Relaxed structures from a DFT study of an N vacancy near the interface of SiO2 on the polar faces of GaN

They can include metastable forms and reference structures, such as a clean host or a free molecule. Learned potentials proposed many of the starting structures, and made any amorphous part.

A periodic cell (Ga79H6N74O73Si33, charge +2, net moment 1 μB), relaxed in r2SCAN:
265
Lattice="11.4786 0 0 -0.4415 11.4701 0 0.483 -0.349 25.1699" pbc="T T T"
N 2.312 8.864 0.433
N 8.467 7.215 0.518
N 4.605 11.133 0.596
N 9.392 4.197 0.706
N 6.26 4.899 0.748
N 3.235 5.751 0.715
N 0.128 6.495 0.718
N 5.421 8.032 0.682
N 1.024 3.484 0.847
N 10.719 9.577 0.828
N 1.897 0.476 0.85
N 10.327 1.203 0.905
N 7.209 1.943 0.897
N 7.731 10.374 0.85
N 4.124 2.741 0.968
Ga 1.893 7.08 1.247
Ga 10.263 7.749 1.24
Ga 4.083 9.368 1.198
Ga 3.73 0.9 1.33
Ga 11.135 4.753 1.349
Ga 8.025 5.445 1.26
Ga 7.208 8.567 1.313
Ga 1.041 10.104 1.304
Ga 6.766 0.131 1.371
Ga 8.99 2.444 1.427
Ga 2.776 4.015 1.425
Ga 5.011 6.223 1.357
Ga 0.575 1.72 1.491
Ga 5.894 3.204 1.518
Ga 9.466 10.907 1.484
N 1.918 7.063 3.243
N 10.268 7.791 3.248
N 4.11 9.334 3.215
N 6.769 0.137 3.346
N 3.696 0.906 3.328
N 11.164 4.735 3.32
N 8.077 5.508 3.265
N 5.006 6.273 3.311
N 7.207 8.551 3.282
N 1.039 10.086 3.278
N 0.599 1.693 3.421
N 8.969 2.448 3.392
N 5.888 3.206 3.442
N 2.784 3.994 3.368
N 9.434 10.862 3.418
Ga 1.93 0.393 3.945
Ga 9.394 4.248 3.945
Ga 3.236 5.788 3.926
Ga 0.143 6.535 3.873
Ga 8.523 7.275 3.917
Ga 5.429 8.067 3.901
Ga 2.368 8.832 3.909
Ga 10.761 9.56 3.923
Ga 4.561 11.094 3.942
Ga 10.306 1.184 4.013
Ga 7.21 1.913 4.001
Ga 4.102 2.693 3.98
Ga 1.019 3.488 3.983
Ga 6.33 5.012 3.964
Ga 7.653 10.333 3.951
N 1.917 0.396 5.916
N 4.105 2.706 5.945
N 1.024 3.474 5.931
N 9.396 4.244 5.919
N 6.325 5.013 5.933
N 3.262 5.78 5.887
N 0.16 6.528 5.865
N 8.53 7.284 5.915
N 5.45 8.064 5.896
N 2.378 8.841 5.888
N 10.771 9.576 5.893
N 7.661 10.335 5.928
N 4.571 11.1 5.925
N 10.311 1.172 5.979
N 7.202 1.925 5.955
Ga 3.677 0.906 6.525
Ga 0.618 1.683 6.549
Ga 8.966 2.452 6.537
Ga 5.881 3.222 6.536
Ga 2.785 4.011 6.523
Ga 11.172 4.744 6.502
Ga 8.078 5.502 6.547
Ga 1.939 7.051 6.478
Ga 10.317 7.804 6.473
Ga 7.205 8.565 6.533
Ga 1.043 10.092 6.543
Ga 9.437 10.831 6.535
Ga 6.779 0.137 6.555
Ga 5.01 6.29 6.556
Ga 4.136 9.324 6.558
N 1.968 7.055 8.419
N 6.798 0.136 8.529
N 3.674 0.915 8.49
N 0.635 1.683 8.539
N 8.956 2.446 8.492
N 5.876 3.235 8.504
N 2.766 4.036 8.476
N 11.159 4.73 8.464
N 5.033 6.297 8.545
N 10.327 7.811 8.459
N 1.044 10.097 8.537
N 9.455 10.816 8.507
N 8.069 5.496 8.578
N 7.237 8.559 8.556
N 4.164 9.32 8.559
Ga 10.303 1.164 9.029
Ga 4.075 2.737 9.04
Ga 0.209 6.523 8.969
Ga 8.581 7.283 8.978
Ga 7.185 1.944 9.116
Ga 1.026 3.501 9.118
Ga 9.416 4.206 9.122
Ga 2.362 8.804 9.121
Ga 4.572 11.146 9.101
Ga 1.949 0.392 9.174
Ga 6.279 4.99 9.215
Ga 3.255 5.794 9.159
Ga 5.496 8.045 9.221
Ga 10.776 9.561 9.184
Ga 7.701 10.346 9.184
N 0.273 6.518 10.84
N 10.311 1.155 10.947
N 3.992 2.769 10.933
N 7.144 1.974 11.086
N 9.405 4.163 11.103
N 3.279 5.801 11.09
N 2.368 8.817 11.082
N 7.748 10.394 11.133
N 4.542 11.187 11.084
N 0.957 3.506 11.153
N 10.8 9.483 11.21
N 1.951 0.41 11.282
N 6.207 4.958 11.256
N 5.494 8.096 11.283
Ga 0.55 1.675 11.497
Ga 4.096 9.393 11.476
Ga 11.146 4.871 11.602
Ga 6.778 0.213 11.727
Ga 3.752 1.058 11.731
Ga 8.969 2.331 11.681
Ga 5.702 3.099 11.719
Ga 10.478 7.626 11.68
Ga 9.537 10.864 11.749
Ga 2.766 4.043 11.778
Ga 7.969 5.135 11.848
Ga 1.947 7.017 11.786
Ga 1.092 10.047 11.926
Ga 4.928 6.302 12.005
Ga 6.922 9.009 12.203
O 10.623 6.137 13.027
O 4.931 1.983 13.188
H 2.788 3.962 13.3
H 1.694 6.905 13.284
O 6.106 10.685 13.26
O 10.664 -0.015 13.354
O 8.757 1.842 13.407
O 8.164 5.562 13.538
O 1.406 9.701 13.655
O 4.81 6.421 13.812
O 7.581 8.796 13.885
Si 9.619 5.668 14.247
Si 9.649 0.828 14.315
Si 7.004 10.178 14.579
Si 4.953 2.406 14.802
O 6.051 3.626 14.84
O 10.099 4.239 14.803
O 3.128 8.079 14.934
Si 2.309 9.478 14.963
O 3.427 10.672 14.968
O 8.177 11.218 14.966
Si 3.915 6.679 15.148
O 3.495 2.886 15.302
O 2.826 5.462 15.302
O 9.672 6.829 15.349
O 10.504 1.689 15.383
O 0.943 3.508 15.585
O 5.449 1.142 15.67
Si 10.847 3.21 15.841
O 5.906 10.103 15.751
Si 2.461 4 15.907
O 7.399 5.805 16.015
Si 4.614 11.064 16.008
Si 6.758 4.295 16.158
O 1.447 9.558 16.304
O 4.78 6.785 16.546
Si 8.51 6.934 16.472
O 7.861 3.246 16.677
O 8.139 8.509 16.658
O 10.427 9.888 16.874
O 5.584 4.428 17.264
O 10.309 3.384 17.371
O 2.554 4.073 17.493
Si 0.423 9.605 17.53
Si 8.96 9.637 17.523
O 4.121 10.864 17.516
O 8.007 10.928 17.701
Si 5.238 5.909 17.863
O 9.093 6.479 17.901
Si 8.803 3.179 18.011
O 0.463 8.179 18.311
O 0.85 10.812 18.54
O 6.575 6.386 18.689
O 8.591 1.79 18.788
Si 2.68 4.842 18.901
O 4.013 5.776 18.893
Si 7.96 0.314 19.004
O 9.319 9.177 19.034
Si 4.822 -0.146 19.055
O 6.366 0.317 19.14
O 8.338 4.334 19.055
Si 8.111 5.942 19.082
O 1.405 5.803 19.155
O 3.934 1.181 19.317
Si 0.955 7.298 19.586
O 2.817 3.653 19.961
O 3.994 10.056 20.009
Si 1.143 -0.149 20.085
O 2.251 8.028 20.219
O 1.592 1.387 20.337
Si 3.061 2.107 20.33
O 8.093 11.074 20.35
Si 9.375 10.093 20.383
O 8.576 6.578 20.481
O 10.642 11.084 20.504
O 11.207 7.135 20.652
Si 2.839 9.36 20.929
O 1.634 10.431 21.053
Si 9.746 7.35 21.305
O 9.421 8.93 21.49
O 3.915 2.221 21.697
O 5.353 0.067 22.309
O 3.239 8.924 22.449
Si 4.827 1.497 22.802
O 9.668 6.748 22.833
O 5.732 8.973 23.396
O 4.935 4.487 23.498
O 11.079 4.584 23.544
O 1.12 7.655 23.513
O 9.776 2.228 23.629
O 6.048 2.25 23.573
O 8.378 4.429 23.643
O 2.337 5.047 23.562
O 1.133 1.197 23.732
O 6.977 6.565 23.653
Ga 5.611 10.717 23.746
O 7.8 -0.24 23.803
O 4.28 6.925 23.801
Si 2.295 8.704 23.767
O 9.924 10.65 23.828
Ga 0.77 5.903 23.913
Si 8.533 7.046 23.944
O 8.318 8.634 23.854
O 1.652 10.204 23.876
O 3.717 1.03 23.963
Si 9.803 3.77 24.045
Ga 6.616 4.015 23.955
Ga 10.867 0.895 24.09
Si 3.788 5.393 24.08
Si 5.743 7.571 24.075
Si 8.455 10.173 24.242
Si 2.322 0.283 24.255
H 7.664 1.564 25.04
H 1.516 3.081 24.992
H 11.146 9.349 24.98
H 4.696 2.419 25.122

A periodic cell (Ga79H6N74O73Si33, charge +3), relaxed in r2SCAN:
265
Lattice="11.4786 0 0 -0.4415 11.4701 0 0.483 -0.349 25.1699" pbc="T T T"
N 2.313 8.856 0.434
N 8.466 7.204 0.526
N 4.604 11.127 0.595
N 9.393 4.188 0.714
N 3.235 5.744 0.717
N 0.129 6.488 0.724
N 5.421 8.026 0.685
N 6.261 4.891 0.755
N 10.72 9.566 0.834
N 1.897 0.468 0.853
N 10.33 1.195 0.908
N 7.211 1.936 0.898
N 1.026 3.475 0.851
N 7.732 10.366 0.859
N 4.125 2.734 0.971
Ga 1.895 7.074 1.244
Ga 10.263 7.739 1.239
Ga 4.082 9.363 1.191
Ga 3.731 0.892 1.324
Ga 11.138 4.744 1.346
Ga 8.026 5.436 1.26
Ga 7.209 8.559 1.311
Ga 1.043 10.096 1.3
Ga 6.765 0.124 1.364
Ga 8.992 2.433 1.425
Ga 2.778 4.008 1.424
Ga 5.01 6.216 1.352
Ga 0.577 1.712 1.491
Ga 5.895 3.194 1.515
Ga 9.47 10.9 1.48
N 1.922 7.056 3.247
N 4.11 9.328 3.216
N 6.771 0.132 3.346
N 3.698 0.898 3.331
N 11.17 4.725 3.324
N 8.082 5.499 3.279
N 5.007 6.265 3.31
N 10.271 7.781 3.261
N 7.212 8.542 3.292
N 1.043 10.078 3.28
N 0.602 1.685 3.427
N 8.973 2.437 3.396
N 5.892 3.195 3.443
N 2.787 3.987 3.373
N 9.441 10.855 3.419
Ga 1.934 0.384 3.941
Ga 9.403 4.234 3.939
Ga 3.238 5.781 3.923
Ga 0.151 6.524 3.866
Ga 8.527 7.266 3.916
Ga 5.426 8.059 3.887
Ga 2.371 8.825 3.907
Ga 10.766 9.555 3.916
Ga 7.659 10.331 3.938
Ga 4.565 11.087 3.935
Ga 10.311 1.175 4.013
Ga 7.214 1.905 3.998
Ga 4.104 2.684 3.974
Ga 1.024 3.479 3.983
Ga 6.328 5.001 3.952
N 1.923 0.387 5.922
N 4.109 2.697 5.946
N 1.028 3.466 5.939
N 9.411 4.225 5.922
N 6.323 5 5.929
N 3.267 5.772 5.892
N 0.174 6.515 5.869
N 5.444 8.055 5.888
N 2.379 8.834 5.897
N 10.779 9.573 5.895
N 7.671 10.338 5.923
N 4.58 11.092 5.926
N 10.319 1.158 5.989
N 7.212 1.92 5.96
N 8.537 7.274 5.959
Ga 3.684 0.897 6.516
Ga 0.625 1.674 6.547
Ga 8.977 2.436 6.541
Ga 5.883 3.209 6.53
Ga 2.792 4.003 6.517
Ga 11.181 4.736 6.506
Ga 8.077 5.459 6.513
Ga 5.016 6.281 6.549
Ga 1.949 7.042 6.482
Ga 10.351 7.802 6.451
Ga 7.186 8.582 6.493
Ga 1.048 10.087 6.546
Ga 9.446 10.82 6.54
Ga 6.787 0.133 6.55
Ga 4.139 9.319 6.551
N 1.972 7.05 8.433
N 6.815 0.127 8.532
N 3.684 0.905 8.486
N 0.644 1.677 8.547
N 8.973 2.435 8.508
N 5.886 3.225 8.505
N 2.776 4.03 8.476
N 11.167 4.729 8.481
N 5.047 6.288 8.547
N 10.339 7.802 8.469
N 7.226 8.57 8.536
N 9.47 10.795 8.527
N 8.074 5.471 8.583
N 4.176 9.315 8.56
N 1.042 10.086 8.555
Ga 8.562 7.276 8.697
Ga 10.318 1.145 9.037
Ga 4.083 2.726 9.031
Ga 0.212 6.52 8.989
Ga 7.195 1.936 9.111
Ga 1.038 3.495 9.114
Ga 9.429 4.196 9.13
Ga 3.268 5.785 9.148
Ga 2.377 8.805 9.113
Ga 4.587 11.143 9.092
Ga 1.961 0.387 9.164
Ga 6.284 4.975 9.215
Ga 5.503 8.036 9.216
Ga 10.783 9.536 9.212
Ga 7.713 10.339 9.194
N 3.996 2.758 10.924
N 0.308 6.504 10.861
N 10.339 1.118 10.963
N 7.161 1.969 11.084
N 9.426 4.15 11.132
N 3.327 5.785 11.09
N 2.4 8.832 11.08
N 7.769 10.368 11.149
N 4.564 11.188 11.078
N 0.97 3.505 11.155
N 1.975 0.421 11.287
N 6.214 4.929 11.27
N 5.522 8.084 11.289
N 10.833 9.453 11.28
Ga 0.57 1.68 11.493
Ga 4.133 9.394 11.462
Ga 11.162 4.865 11.61
Ga 6.798 0.209 11.726
Ga 3.774 1.055 11.737
Ga 8.995 2.292 11.676
Ga 5.698 3.072 11.716
Ga 2.046 7.013 11.748
Ga 2.783 4.029 11.777
Ga 9.547 10.839 11.798
Ga 7.947 4.992 11.914
Ga 1.153 10.094 11.933
Ga 4.969 6.293 12.022
Ga 10.936 7.705 12.009
Ga 6.897 9.033 12.253
O 10.702 6.171 13.1
O 4.918 1.982 13.187
H 1.622 7.039 13.227
H 2.796 3.984 13.298
O 6.098 10.682 13.261
O 10.628 -0.031 13.404
O 8.739 1.846 13.404
O 8.208 5.766 13.458
O 1.331 9.657 13.664
O 4.804 6.427 13.818
O 7.58 8.819 13.922
Si 9.617 0.842 14.341
Si 9.614 5.735 14.275
Si 6.98 10.195 14.612
Si 4.921 2.422 14.803
O 6.034 3.633 14.83
O 10.023 4.27 14.791
O 3.105 8.084 14.902
Si 2.272 9.473 14.968
O 3.378 10.679 14.951
O 8.127 11.258 15
Si 3.898 6.69 15.149
O 3.457 2.912 15.279
O 2.799 5.483 15.289
O 10.475 1.728 15.382
O 9.673 6.88 15.383
O 0.893 3.568 15.562
O 5.397 1.152 15.669
Si 10.802 3.252 15.838
O 5.854 10.115 15.752
Si 2.424 4.024 15.898
O 7.41 5.798 15.982
Si 4.56 11.075 16.007
Si 6.74 4.301 16.157
O 1.422 9.545 16.31
O 4.758 6.806 16.544
Si 8.485 6.948 16.493
O 7.826 3.24 16.681
O 8.098 8.517 16.679
O 10.401 9.876 16.87
O 5.558 4.45 17.246
O 10.268 3.422 17.367
O 2.522 4.081 17.482
Si 0.394 9.597 17.541
Si 8.939 9.64 17.537
O 4.066 10.869 17.511
O 7.995 10.936 17.705
Si 5.207 5.923 17.863
O 9.065 6.479 17.913
Si 8.768 3.186 18.019
O 0.437 8.168 18.31
O 0.816 10.806 18.547
O 6.549 6.398 18.679
O 8.569 1.795 18.791
Si 2.651 4.84 18.9
O 3.981 5.779 18.885
Si 7.938 0.317 19.008
O 9.306 9.184 19.045
Si 4.795 -0.15 19.053
O 6.342 0.307 19.119
O 8.293 4.338 19.06
Si 8.079 5.947 19.095
O 1.375 5.795 19.159
O 3.917 1.181 19.322
Si 0.929 7.292 19.589
O 2.799 3.647 19.953
O 3.973 10.049 20.003
Si 1.12 -0.152 20.096
O 2.228 8.022 20.217
O 1.575 1.382 20.344
Si 3.043 2.104 20.336
Si 9.352 10.099 20.398
O 8.069 11.08 20.355
O 8.544 6.582 20.491
O 10.621 11.086 20.524
O 11.18 7.137 20.653
Si 2.821 9.353 20.926
O 1.616 10.424 21.056
Si 9.722 7.353 21.31
O 9.391 8.931 21.5
O 3.9 2.221 21.702
O 5.35 0.068 22.3
O 3.23 8.916 22.444
Si 4.82 1.496 22.8
O 9.66 6.743 22.835
O 5.726 8.967 23.396
O 4.936 4.484 23.501
O 1.115 7.647 23.518
O 6.043 2.245 23.575
O 9.77 2.219 23.64
O 11.079 4.576 23.552
O 2.335 5.038 23.567
O 1.131 1.191 23.735
O 8.379 4.428 23.655
O 6.971 6.555 23.658
Ga 5.61 10.714 23.733
O 7.799 -0.25 23.81
O 4.274 6.921 23.806
Si 2.293 8.695 23.764
O 9.924 10.638 23.838
Ga 0.769 5.896 23.912
Si 8.527 7.032 23.949
O 8.31 8.621 23.87
O 1.65 10.195 23.882
O 3.718 1.019 23.966
Si 9.802 3.762 24.049
Ga 6.615 4.009 23.953
Ga 10.866 0.886 24.087
Si 3.786 5.387 24.08
Si 5.74 7.566 24.074
Si 8.453 10.162 24.248
Si 2.321 0.275 24.255
H 7.669 1.559 25.04
H 1.519 3.071 24.996
H 11.147 9.335 24.985
H 4.697 2.413 25.124

A periodic cell (Ga79H6N74O73Si33, charge +2, net moment 1 μB), relaxed in r2SCAN:
265
Lattice="11.4786 0 0 -0.4415 11.4701 0 0.483 -0.349 25.1699" pbc="T T T"
N 2.28 8.837 0.444
N 8.443 7.196 0.492
N 4.567 11.102 0.597
N 9.359 4.179 0.698
N 3.201 5.726 0.716
N 0.1 6.475 0.715
N 5.39 8.001 0.685
N 1.866 0.456 0.838
N 0.985 3.463 0.844
N 6.23 4.877 0.752
N 10.687 9.555 0.82
N 7.699 10.337 0.83
N 10.289 1.181 0.902
N 7.172 1.916 0.894
N 4.082 2.717 0.968
Ga 10.231 7.728 1.242
Ga 4.049 9.337 1.214
Ga 3.694 0.875 1.339
Ga 7.994 5.43 1.26
Ga 1.859 7.052 1.266
Ga 7.177 8.534 1.314
Ga 1.004 10.085 1.311
Ga 6.735 0.102 1.368
Ga 8.95 2.425 1.424
Ga 2.736 3.99 1.435
Ga 11.099 4.733 1.356
Ga 4.972 6.194 1.37
Ga 0.541 1.697 1.488
Ga 5.854 3.176 1.518
Ga 9.43 10.879 1.481
N 10.219 7.762 3.243
N 4.054 9.302 3.22
N 6.716 0.106 3.333
N 3.648 0.877 3.324
N 11.115 4.713 3.318
N 8.027 5.487 3.26
N 4.948 6.242 3.316
N 1.863 7.032 3.253
N 7.157 8.52 3.276
N 0.99 10.054 3.281
N 0.553 1.666 3.413
N 8.917 2.427 3.381
N 5.835 3.179 3.435
N 2.733 3.968 3.373
N 9.386 10.83 3.41
Ga 1.881 0.363 3.946
Ga 9.344 4.226 3.948
Ga 3.177 5.76 3.949
Ga 0.087 6.509 3.896
Ga 8.477 7.249 3.928
Ga 5.375 8.035 3.908
Ga 2.312 8.796 3.928
Ga 10.71 9.525 3.934
Ga 7.6 10.304 3.945
Ga 4.509 11.064 3.945
Ga 10.255 1.159 4
Ga 7.156 1.885 3.99
Ga 4.049 2.665 3.986
Ga 0.965 3.462 3.988
Ga 6.279 4.984 3.966
N 1.86 0.358 5.906
N 7.132 1.894 5.935
N 4.038 2.672 5.945
N 0.957 3.445 5.926
N 9.336 4.224 5.911
N 6.259 4.984 5.927
N 3.178 5.752 5.909
N 0.085 6.501 5.884
N 8.471 7.261 5.918
N 5.376 8.028 5.894
N 2.304 8.791 5.906
N 10.707 9.533 5.907
N 7.59 10.309 5.91
N 4.501 11.062 5.921
N 10.245 1.144 5.952
Ga 6.708 0.11 6.546
Ga 3.613 0.872 6.538
Ga 0.556 1.647 6.534
Ga 8.897 2.428 6.511
Ga 5.816 3.191 6.533
Ga 2.714 3.972 6.539
Ga 11.112 4.714 6.526
Ga 1.847 7.008 6.534
Ga 10.248 7.766 6.529
Ga 7.133 8.539 6.523
Ga 9.368 10.806 6.507
Ga 8.012 5.476 6.555
Ga 4.935 6.25 6.561
Ga 4.061 9.288 6.564
Ga 0.984 10.062 6.551
N 8.872 2.428 8.447
N 6.71 0.111 8.518
N 3.605 0.875 8.501
N 0.562 1.627 8.491
N 5.806 3.2 8.495
N 2.687 3.984 8.482
N 11.102 4.687 8.482
N 4.933 6.245 8.55
N 1.833 6.998 8.495
N 10.232 7.771 8.547
N 7.129 8.55 8.513
N 0.984 10.066 8.541
N 9.373 10.796 8.469
N 7.992 5.477 8.553
N 4.059 9.279 8.561
Ga 10.226 1.157 8.978
Ga 4.009 2.7 9.045
Ga 8.438 7.27 9.016
Ga 7.121 1.918 9.109
Ga 0.947 3.414 9.149
Ga 9.348 4.178 9.111
Ga 0.088 6.443 9.109
Ga 10.707 9.574 9.133
Ga 7.62 10.329 9.138
Ga 4.494 11.1 9.117
Ga 1.869 0.373 9.202
Ga 6.218 4.95 9.2
Ga 3.153 5.734 9.184
Ga 5.4 8.005 9.182
Ga 2.267 8.755 9.158
N 10.187 1.174 10.862
N 3.961 2.731 10.936
N 9.309 4.161 11.044
N 7.079 1.915 11.076
N 0.905 3.352 11.115
N 3.14 5.74 11.123
N 0.028 6.433 11.067
O 8.424 7.316 11.061
N 2.289 8.733 11.128
N 7.691 10.341 11.098
N 4.482 11.102 11.115
N 5.442 8.025 11.225
N 10.739 9.541 11.211
N 1.893 0.363 11.266
N 6.198 4.936 11.256
Ga 10.258 7.741 11.434
Ga 4.048 9.298 11.475
Ga 8.876 2.374 11.639
Ga 6.731 0.132 11.697
Ga 3.695 1.014 11.729
Ga 0.41 1.549 11.657
Ga 5.675 3.07 11.701
Ga 8.002 5.363 11.685
Ga 9.474 10.932 11.656
Ga 2.659 3.94 11.779
Ga 11.071 4.632 11.855
Ga 4.856 6.231 11.906
Ga 1.799 6.944 11.867
Ga 7.137 8.681 11.915
Ga 1.073 10.031 11.947
O 10.938 0.333 13.15
O 4.802 1.928 13.194
H 2.683 3.862 13.305
O 8.713 5.864 13.255
O 8.927 2.029 13.43
H 1.546 6.876 13.375
O 6.243 11.276 13.45
O 4.882 6.31 13.722
O 7.499 8.943 13.684
O 1.504 9.828 13.701
Si 9.842 0.969 14.23
Si 7.14 10.369 14.42
Si 9.087 5.488 14.739
Si 4.912 2.307 14.789
O 6.101 3.441 14.815
O 3.205 8.043 14.762
O 8.544 11.161 14.772
Si 2.471 9.478 14.932
O 10.084 4.277 14.993
Si 4 6.658 15.023
O 3.67 10.57 14.994
O 3.507 2.886 15.344
O 2.9 5.482 15.292
O 9.796 6.898 15.289
O 10.633 1.719 15.424
O 0.975 3.597 15.694
O 7.76 5.334 15.671
O 5.428 1.149 15.772
O 6.22 10.228 15.759
Si 10.906 3.23 15.937
Si 2.52 4.04 15.923
Si 4.826 11.028 16.04
Si 6.859 4.029 16.116
O 4.944 6.842 16.363
O 1.709 9.519 16.35
Si 9.209 7.515 16.598
O 8.628 8.963 16.615
O 7.853 2.975 16.825
O 10.803 10.282 16.962
O 5.769 4.517 17.192
O 10.343 3.352 17.47
O 2.67 4.164 17.504
Si 0.737 9.716 17.596
Si 9.321 10.13 17.576
O 4.372 10.782 17.565
Si 5.394 6.02 17.691
O 8.77 -0.111 17.786
O 9.314 6.68 17.9
Si 8.841 3.209 18.109
O 0.532 8.243 18.29
O 6.744 6.611 18.422
O 1.24 10.82 18.666
O 4.203 5.919 18.764
O 8.392 4.543 18.919
Si 2.888 4.959 18.879
Si 8.19 6.13 18.991
O 9.545 9.442 19.017
Si 4.997 -0.155 19.091
O 6.55 0.285 19.235
Si 8.126 0.486 19.195
O 8.629 2.021 19.169
O 1.622 5.922 19.194
O 4.137 1.209 19.302
Si 1.04 7.378 19.601
O 3.142 3.773 19.925
Si 1.395 -0.005 20.146
O 4.134 10.07 20.061
O 1.776 1.561 20.242
Si 3.282 2.205 20.279
O 2.22 8.239 20.269
O 8.595 6.776 20.393
O 11.326 -0.262 20.524
Si 9.608 10.228 20.452
O 8.307 11.181 20.476
O 11.245 7.103 20.586
Si 2.952 9.482 21.02
O 1.887 10.691 21.202
Si 9.817 7.401 21.288
O 9.644 9.002 21.477
O 4.054 2.262 21.685
O 5.357 0.041 22.334
O 3.28 8.938 22.515
Si 4.852 1.477 22.831
O 9.645 6.739 22.77
O 5.748 8.94 23.4
O 4.919 4.454 23.508
O 11.047 4.591 23.534
O 1.134 7.62 23.481
O 6.061 2.219 23.624
O 9.762 2.225 23.608
O 8.358 4.426 23.629
O 2.323 5.01 23.553
O 6.963 6.55 23.641
O 1.102 1.17 23.713
O 7.773 -0.263 23.799
O 4.263 6.893 23.797
O 8.342 8.62 23.787
Si 2.285 8.682 23.797
Ga 5.587 10.676 23.779
O 9.895 10.651 23.804
O 3.68 1.022 23.929
Ga 0.767 5.877 23.926
Si 8.521 7.03 23.914
O 1.614 10.171 23.886
Si 9.781 3.763 24.041
Ga 6.602 4 23.977
Ga 10.837 0.889 24.099
Si 3.768 5.361 24.087
Si 5.723 7.54 24.081
Si 2.294 0.26 24.241
Si 8.433 10.152 24.227
H 7.616 1.541 25.037
H 1.483 3.064 24.99
H 11.118 9.329 24.973
H 4.646 2.401 25.123
